Relaxed structures: P63/mmc V2AlC(0001) on F-43m ScNiSb(110)

11 cells of V2AlC(0001) on 3 of ScNiSb(110), with [5-4-10] along [1-1-2]; the film is strained by +2.6% and −3.7% in the plane and +0.4% along its normal. The learned potential PET-MAD placed the film on the substrate, for up to three pairs of terminations. DFT then relaxed up to 6 Å on each side of the interface, with the rest of the substrate held and the rest of the film rigid, and the same atoms of each slab alone.

The interface (22 Al, 22 C, 33 Ni, 33 Sb, 33 Sc and 44 V atoms), relaxed in r2SCAN+rVV10:
187
Lattice="4.2891 6.0657 0 -8.5783 6.0657 0 0 0 48" pbc="T T F"
Sb 0 3.015 6.564
Sb -4.289 9.081 6.564
Sb 0 9.081 6.564
Sc -4.288 6.031 6.767
Sc 0.001 6.031 6.767
Sc -4.288 12.096 6.767
Ni -2.145 4.454 6.867
Ni 2.144 4.454 6.867
Ni -2.145 10.52 6.867
Sc -2.142 3.027 8.817
Sb -6.434 6.076 8.846
Sb -2.145 6.076 8.846
Sb 2.144 6.076 8.846
Sc -6.431 9.093 8.817
Sc -2.142 9.093 8.817
Ni 0 1.508 8.861
Ni -4.289 7.574 8.861
Ni 0 7.574 8.861
Sc 0.002 0.001 10.981
Sb -4.29 3.034 10.979
Sb -0.001 3.034 10.979
Ni -2.145 4.547 10.982
Ni 2.144 4.547 10.982
Sc -4.287 6.067 10.981
Sc 0.002 6.067 10.981
Sb -4.29 9.1 10.979
Ni -2.145 10.612 10.982
Ni 0 1.516 13.107
Sc -2.145 3.033 13.107
Sc 2.145 3.033 13.107
Sb -6.434 6.066 13.107
Sb -2.145 6.066 13.107
Sb 2.145 6.066 13.107
Ni -4.289 7.582 13.107
Ni 0 7.582 13.107
Sc -2.145 9.099 13.107
Sc 0 0 15.252
Sb -4.289 3.033 15.252
Sb 0 3.033 15.252
Ni -6.434 4.549 15.252
Ni -2.145 4.549 15.252
Ni 2.145 4.549 15.252
Sc -4.289 6.066 15.252
Sc 0 6.066 15.252
Sb -4.289 9.099 15.252
Ni 0 1.516 17.397
Sc -2.145 3.033 17.397
Sc 2.145 3.033 17.397
Sb -6.434 6.066 17.397
Sb -2.145 6.066 17.397
Sb 2.145 6.066 17.397
Ni -4.289 7.582 17.397
Ni 0 7.582 17.397
Sc -2.145 9.099 17.397
Sc 0 0 19.541
Sb -4.289 3.033 19.541
Sb 0 3.033 19.541
Ni -6.434 4.549 19.541
Ni -2.145 4.549 19.541
Ni 2.145 4.549 19.541
Sc -4.289 6.066 19.541
Sc 0 6.066 19.541
Sb -4.289 9.099 19.541
Ni 0 1.516 21.686
Sc -2.145 3.033 21.686
Sc 2.145 3.033 21.686
Sb -6.434 6.066 21.686
Sb -2.145 6.066 21.686
Sb 2.145 6.066 21.686
Ni -4.289 7.582 21.686
Ni 0 7.582 21.686
Sc -2.145 9.099 21.686
Sb -0.002 3.035 23.813
Ni -2.151 4.543 23.813
Ni 2.145 4.548 23.827
Sc -4.304 6.063 23.819
Sc 0.004 6.061 23.812
Sb -4.29 9.098 23.823
Sb -0.015 9.101 23.819
Ni -2.15 10.612 23.839
Sc -4.289 12.129 23.828
Ni -0.003 1.52 25.913
Sb -2.152 6.042 25.922
Ni -4.293 7.583 25.934
Ni -0.023 7.575 25.913
Sc -2.156 3.01 25.95
Sc 2.137 3.039 25.963
Sb -6.426 6.048 25.993
Sb 2.127 6.058 25.973
Sc -2.169 9.106 26.005
Sc -4.18 5.977 28.026
Sc -0.076 6.021 28.011
Sc -0.016 0.04 28.05
Sb -0.002 2.98 28.109
Sb -0.008 8.947 28.136
Sb -4.339 9.079 28.106
Ni 2.108 4.61 28.249
Ni -2.148 4.405 28.254
Ni -6.426 4.571 28.3
V -2.224 2.977 30.305
V 0.096 4.608 30.404
V -2.601 5.754 30.442
V 2.398 6.231 30.42
V -5.406 6.807 30.44
V -3.008 8.474 30.387
V -5.779 9.576 30.399
V 0.459 1.806 30.464
V -4.998 4.101 30.456
V -0.278 7.422 30.463
V -3.402 11.189 30.478
C -1.202 1.669 31.51
C -3.895 2.814 31.538
C 1.138 3.318 31.519
C -1.586 4.432 31.516
C 3.463 4.973 31.534
C -4.302 5.562 31.543
C 0.745 6.096 31.536
C -1.949 7.214 31.539
C -4.688 8.292 31.512
C -7.058 6.616 31.56
C -2.356 9.935 31.57
V -0.16 0.38 32.684
V -0.544 3.155 32.655
V -3.254 4.268 32.665
V 1.794 4.8 32.673
V -5.983 5.367 32.697
V -0.915 5.91 32.669
V -3.645 7.033 32.671
V 1.434 7.578 32.661
V -6.379 8.113 32.667
V -1.302 8.671 32.684
V -4.055 9.76 32.68
Al 0.547 1.902 34.831
Al -2.182 3.005 34.831
Al -4.912 4.108 34.831
Al 0.157 4.659 34.831
Al -2.572 5.762 34.831
Al 2.497 6.314 34.831
Al -5.302 6.865 34.831
Al -0.233 7.416 34.831
Al -2.962 8.519 34.831
Al -5.692 9.622 34.831
Al -3.352 11.276 34.831
V -0.127 0.419 36.986
V -0.516 3.177 36.986
V -3.246 4.279 36.986
V 1.823 4.831 36.986
V -5.975 5.382 36.986
V -0.906 5.934 36.986
V -3.636 7.037 36.986
V 1.433 7.588 36.986
V -6.365 8.139 36.986
V -1.296 8.691 36.986
V -4.026 9.794 36.986
C -1.171 1.699 38.126
C -3.9 2.802 38.126
C 1.169 3.353 38.126
C -1.561 4.456 38.126
C 3.508 5.008 38.126
C -4.29 5.559 38.126
C 0.779 6.111 38.126
C -7.02 6.662 38.126
C -1.951 7.213 38.126
C -4.68 8.316 38.126
C -2.341 9.971 38.126
V 0.513 1.875 39.253
V -2.216 2.978 39.253
V -4.945 4.08 39.253
V 0.124 4.632 39.253
V -2.606 5.735 39.253
V 2.463 6.286 39.253
V -5.335 6.838 39.253
V -0.266 7.389 39.253
V -2.996 8.492 39.253
V -5.725 9.595 39.253
V -3.386 11.249 39.253
Al -0.149 0.392 41.461
Al -0.538 3.15 41.461
Al -3.268 4.252 41.461
Al 1.801 4.804 41.461
Al -5.997 5.355 41.461
Al -0.929 5.907 41.461
Al -3.658 7.01 41.461
Al 1.411 7.561 41.461
Al -6.387 8.112 41.461
Al -1.318 8.664 41.461
Al -4.048 9.767 41.461

The strained slab of P63/mmc V2AlC(0001) alone (22 Al, 22 C and 44 V atoms), relaxed in r2SCAN+rVV10:
88
Lattice="4.2891 6.0657 0 -8.5783 6.0657 0 0 0 25.6" pbc="T T F"
V 0.449 1.828 7.303
V -2.28 2.931 7.303
V -5.01 4.034 7.303
V 0.059 4.586 7.303
V -2.671 5.689 7.303
V 2.399 6.24 7.303
V -5.4 6.791 7.303
V -0.331 7.343 7.303
V -3.06 8.446 7.303
V -5.79 9.549 7.303
V -3.451 11.202 7.303
C -1.224 1.654 8.353
C 1.116 3.308 8.353
C -1.614 4.411 8.353
C 3.455 4.963 8.353
C -4.343 5.514 8.354
C 0.726 6.066 8.353
C -7.073 6.617 8.353
C -2.004 7.168 8.353
C -4.733 8.271 8.353
C 0.336 8.822 8.353
C -2.394 9.926 8.353
V -0.173 0.37 9.511
V -0.563 3.128 9.511
V -3.292 4.23 9.511
V 1.776 4.782 9.511
V -6.022 5.333 9.511
V -0.953 5.885 9.511
V -3.683 6.988 9.511
V 1.387 7.539 9.511
V -6.412 8.091 9.511
V -1.343 8.642 9.511
V -4.073 9.745 9.511
Al 0.506 1.873 11.676
Al -2.223 2.975 11.676
Al -4.953 4.078 11.676
Al 0.116 4.63 11.676
Al -2.613 5.733 11.676
Al 2.456 6.284 11.676
Al -5.343 6.835 11.676
Al -0.274 7.387 11.676
Al -3.003 8.49 11.676
Al -5.733 9.593 11.676
Al -3.393 11.247 11.676
V -0.168 0.39 13.83
V -0.557 3.147 13.83
V -3.287 4.25 13.83
V 1.782 4.801 13.83
V -6.016 5.353 13.83
V -0.948 5.904 13.83
V -3.677 7.007 13.83
V 1.392 7.558 13.83
V -6.406 8.11 13.83
V -1.337 8.661 13.83
V -4.067 9.764 13.83
C -1.212 1.67 14.97
C 1.127 3.324 14.97
C -1.602 4.427 14.97
C 3.467 4.978 14.97
C -4.331 5.53 14.97
C 0.738 6.081 14.97
C -7.061 6.632 14.97
C -1.992 7.184 14.97
C -4.721 8.287 14.97
C 0.348 8.838 14.97
C -2.382 9.941 14.97
V 0.472 1.845 16.097
V -2.257 2.948 16.097
V -4.987 4.051 16.097
V 0.083 4.602 16.097
V -2.647 5.705 16.097
V 2.422 6.257 16.097
V -5.376 6.808 16.097
V -0.307 7.359 16.097
V -3.037 8.462 16.097
V -5.766 9.565 16.097
V -3.427 11.219 16.097
Al -0.19 0.363 18.306
Al -0.58 3.12 18.306
Al -3.309 4.223 18.306
Al 1.76 4.774 18.306
Al -6.038 5.326 18.306
Al -0.97 5.877 18.306
Al -3.699 6.98 18.306
Al 1.37 7.531 18.306
Al -6.428 8.083 18.306
Al -1.36 8.634 18.306
Al -4.089 9.737 18.306

The interface (22 Al, 22 C, 33 Ni, 33 Sb, 33 Sc and 44 V atoms), relaxed in r2SCAN+rVV10:
187
Lattice="4.2891 6.0657 0 -8.5783 6.0657 0 0 0 48" pbc="T T F"
Sb 0 3.015 6.593
Sb -4.289 9.081 6.593
Sb 0 9.081 6.593
Sc -4.288 6.031 6.795
Sc 0.001 6.031 6.795
Sc -4.288 12.096 6.795
Ni -2.145 4.454 6.895
Ni 2.144 4.454 6.895
Ni -2.145 10.52 6.895
Sc -2.142 3.027 8.845
Sc -6.431 9.093 8.845
Sc -2.142 9.093 8.845
Ni 0 1.508 8.89
Sb -6.434 6.076 8.875
Sb -2.145 6.076 8.875
Sb 2.144 6.076 8.875
Ni -4.289 7.574 8.89
Ni 0 7.574 8.89
Sc 0.002 0.001 11.01
Sb -4.29 3.034 11.008
Sb -0.001 3.034 11.008
Ni -2.145 4.547 11.01
Ni 2.144 4.547 11.01
Sc -4.287 6.067 11.01
Sc 0.002 6.067 11.01
Sb -4.29 9.1 11.008
Ni -2.145 10.612 11.01
Ni 0 1.516 13.136
Sc -2.145 3.033 13.136
Sc 2.145 3.033 13.136
Sb -6.434 6.066 13.136
Sb -2.145 6.066 13.136
Sb 2.145 6.066 13.136
Ni -4.289 7.582 13.136
Ni 0 7.582 13.136
Sc -2.145 9.099 13.136
Sc 0 0 15.281
Sb -4.289 3.033 15.281
Sb 0 3.033 15.281
Ni -6.434 4.549 15.281
Ni -2.145 4.549 15.281
Ni 2.145 4.549 15.281
Sc -4.289 6.066 15.281
Sc 0 6.066 15.281
Sb -4.289 9.099 15.281
Ni 0 1.516 17.425
Sc -2.145 3.033 17.425
Sc 2.145 3.033 17.425
Sb -6.434 6.066 17.425
Sb -2.145 6.066 17.425
Sb 2.145 6.066 17.425
Ni -4.289 7.582 17.425
Ni 0 7.582 17.425
Sc -2.145 9.099 17.425
Sc 0 0 19.57
Sb -4.289 3.033 19.57
Sb 0 3.033 19.57
Ni -6.434 4.549 19.57
Ni -2.145 4.549 19.57
Ni 2.145 4.549 19.57
Sc -4.289 6.066 19.57
Sc 0 6.066 19.57
Sb -4.289 9.099 19.57
Ni 0 1.516 21.714
Sc -2.145 3.033 21.714
Sc 2.145 3.033 21.714
Sb -6.434 6.066 21.714
Sb -2.145 6.066 21.714
Sb 2.145 6.066 21.714
Ni -4.289 7.582 21.714
Ni 0 7.582 21.714
Sc -2.145 9.099 21.714
Sb -4.289 3.04 23.841
Sb -0.005 3.036 23.843
Sc -0.005 6.066 23.844
Sb -4.285 9.107 23.84
Ni -6.429 4.563 23.867
Ni -2.148 4.551 23.856
Ni 2.145 4.553 23.852
Sc -8.574 6.066 23.852
Sc -4.294 6.069 23.857
Ni -0.005 1.509 25.941
Ni -0.017 7.592 25.942
Sc -2.161 3.048 26
Sc 2.154 3.052 25.973
Sb -6.431 6.088 26.04
Sb -2.142 6.066 25.981
Sb 2.124 6.065 25.979
Ni -4.273 7.606 25.961
Sc -2.132 9.151 25.981
Sb 0.024 3.01 28.052
Sc -0.029 6.025 28.057
Sc -4.212 6.129 28.087
Sc 4.195 6.121 28.086
Sb -0.041 9.108 28.079
Sb -4.249 9.16 28.076
Ni 2.149 4.534 28.282
Ni -2.123 4.431 28.386
Ni -6.43 4.729 28.469
Al 2.009 6.029 30.351
Al -5.898 6.539 30.434
Al 0.075 1.681 30.543
Al -2.589 2.813 30.454
Al -0.335 4.492 30.55
Al -2.838 5.481 30.515
Al -3.419 8.163 30.512
Al -6.104 9.428 30.487
Al -5.355 3.905 30.573
Al -0.608 7.187 30.574
Al -3.682 10.934 30.572
V -0.949 2.903 32.612
V -3.682 3.986 32.618
V 1.391 4.572 32.627
V 3.721 6.19 32.618
V -4.095 6.718 32.612
V 1.02 7.301 32.631
V -6.8 7.853 32.59
V -1.744 8.396 32.61
V -4.455 9.494 32.61
V -6.41 5.104 32.684
V -1.348 5.657 32.695
C -1.603 1.412 33.75
C 0.729 3.069 33.738
C -5.13 8.018 33.74
C -2.009 4.162 33.773
C 3.07 4.713 33.754
C -4.731 5.259 33.778
C 0.342 5.83 33.777
C -7.474 6.383 33.76
C -2.415 6.929 33.769
C -0.059 8.572 33.751
C -2.791 9.674 33.766
V 0.064 1.59 34.88
V -2.667 2.683 34.889
V -0.32 4.336 34.899
V -3.066 5.443 34.903
V 2.019 5.999 34.897
V -5.791 6.553 34.896
V -0.718 7.105 34.9
V -3.46 8.196 34.888
V -6.179 9.302 34.877
V -1.111 9.844 34.896
V -3.844 10.958 34.893
Al -1.017 2.838 37.045
Al -3.747 3.941 37.045
Al 1.322 4.493 37.045
Al -6.476 5.044 37.045
Al -1.407 5.596 37.045
Al 3.662 6.147 37.045
Al -4.136 6.698 37.045
Al 0.932 7.25 37.045
Al -6.866 7.801 37.045
Al -1.797 8.353 37.045
Al -4.526 9.456 37.045
V 0.05 1.57 39.206
V -2.68 2.673 39.206
V -0.34 4.327 39.206
V -3.07 5.43 39.206
V 1.999 5.982 39.206
V -5.799 6.533 39.206
V -0.73 7.084 39.206
V -3.46 8.187 39.206
V -6.189 9.29 39.206
V -1.12 9.842 39.206
V -3.85 10.944 39.206
C -1.637 1.392 40.35
C 0.703 3.047 40.35
C -2.027 4.149 40.35
C 3.042 4.701 40.35
C -4.756 5.252 40.35
C 0.313 5.804 40.35
C -7.486 6.355 40.35
C -2.417 6.907 40.35
C -5.146 8.009 40.35
C -0.077 8.561 40.35
C -2.807 9.664 40.35
V -0.98 2.869 41.426
V -3.71 3.972 41.426
V 1.359 4.523 41.426
V -6.439 5.075 41.426
V -1.37 5.626 41.426
V 3.699 6.178 41.426
V -4.1 6.729 41.426
V 0.969 7.281 41.426
V -6.829 7.832 41.426
V -1.76 8.383 41.426
V -4.49 9.486 41.426

The strained slab of P63/mmc V2AlC(0001) alone (22 Al, 22 C and 44 V atoms), relaxed in r2SCAN+rVV10:
88
Lattice="4.2891 6.0657 0 -8.5783 6.0657 0 0 0 25.6" pbc="T T F"
Al 0.123 1.659 7.347
Al -2.607 2.761 7.347
Al -5.336 3.864 7.348
Al -0.267 4.416 7.347
Al -2.996 5.519 7.348
Al 2.073 6.07 7.348
Al -5.726 6.621 7.347
Al -0.657 7.173 7.347
Al -3.386 8.276 7.347
Al -6.116 9.379 7.347
Al -3.776 11.033 7.347
V -0.927 2.925 9.507
V -3.657 4.027 9.507
V 1.412 4.579 9.507
V -6.386 5.13 9.507
V -1.317 5.682 9.507
V 3.752 6.233 9.507
V -4.047 6.785 9.507
V 1.022 7.336 9.507
V -6.776 7.887 9.507
V -1.707 8.439 9.507
V -4.437 9.542 9.507
C -1.598 1.445 10.639
C 0.741 3.099 10.639
C -1.988 4.202 10.639
C 3.081 4.753 10.639
C -4.718 5.305 10.639
C 0.352 5.856 10.639
C -7.447 6.407 10.639
C -2.378 6.959 10.639
C -5.107 8.062 10.639
C -0.038 8.613 10.639
C -2.768 9.716 10.639
V 0.074 1.619 11.773
V -2.655 2.722 11.773
V -5.385 3.825 11.773
V -0.316 4.376 11.773
V -3.045 5.479 11.773
V 2.024 6.03 11.773
V -5.774 6.582 11.773
V -0.706 7.133 11.773
V -3.435 8.236 11.773
V -6.164 9.339 11.773
V -3.825 10.993 11.773
Al -0.998 2.875 13.924
Al -3.728 3.978 13.924
Al 1.342 4.53 13.924
Al -6.457 5.081 13.924
Al -1.388 5.632 13.924
Al 3.681 6.184 13.924
Al -4.117 6.735 13.924
Al 0.952 7.287 13.924
Al -6.847 7.838 13.924
Al -1.778 8.39 13.924
Al -4.507 9.492 13.924
V 0.069 1.607 16.084
V -2.661 2.71 16.084
V -5.39 3.813 16.084
V -0.321 4.364 16.084
V -3.051 5.467 16.084
V 2.018 6.018 16.084
V -5.78 6.57 16.084
V -0.711 7.121 16.084
V -3.441 8.224 16.084
V -6.17 9.327 16.084
V -3.831 10.981 16.084
C -1.618 1.429 17.228
C 0.722 3.083 17.228
C -2.008 4.186 17.228
C 3.061 4.738 17.228
C -4.737 5.289 17.228
C 0.332 5.84 17.228
C -7.467 6.392 17.228
C -2.398 6.943 17.228
C -5.127 8.046 17.228
C -0.058 8.598 17.228
C -2.788 9.701 17.228
V -0.961 2.906 18.304
V -3.691 4.009 18.304
V 1.378 4.56 18.304
V -6.42 5.112 18.304
V -1.351 5.663 18.304
V 3.718 6.215 18.304
V -4.081 6.766 18.304
V 0.988 7.317 18.304
V -6.81 7.869 18.304
V -1.741 8.42 18.304
V -4.471 9.523 18.304
